Computed properties of KInOS (Pmm2)

This crystal was derived from TlInOS (Pmm2; itself a randomly generated crystal) by replacing Tl by K.

How was it computed?
Structure relaxed by PBE in the program Quantum ESPRESSO. Also run on that structure: the hybrid HSE06@PBE (GPAW) and r2SCAN (VASP). Relaxed separately: the machine-learned potential MACE-MPA-0.

Computing times, on virtual CPUs of a shared server
Method | k-points | One run
PBE (Quantum ESPRESSO) | 10×9×5 | 3.2 min on 4 CPUs
r2SCAN (VASP) | 10×9×5 | not given
HSE06@PBE (GPAW) | 5×5×3 | not given
MACE-MPA-0 | n/a | under 1 s on 1 CPU
One run is the wall time to compute the 4-atom cell from scratch, at fixed geometry with those k-points, plus any analysis of its bands, orbitals and charges, which differs between methods.

The formation energy's elemental references include the S8 molecule.

Where are the atoms?
The crystal is orthorhombic (Pmm2). Its primitive cell in extended XYZ format, in Å:
4
Lattice="3.6094 0 0 0 4.0644 0 0 0 6.7547" pbc="T T T"
O 1.805 0 5.441
S 0 2.032 1.273
In 0 0 6.602
K 1.805 2.032 3.773

In has 2 O at 2.15 and 2 S at 2.48 Å.

What does the calculation predict?
Band gap (eV): PBE gives 0.19, HSE06@PBE gives 1.10, r2SCAN gives 0.52
Formation energy (eV/atom): PBE gives −1.091, MACE-MPA-0 gives −1.149
Volume per atom (Å³): PBE gives 24.77, MACE-MPA-0 gives 24.71

What is known of its stability?
At 0 K, MACE-MPA-0 finds it unstable against strain.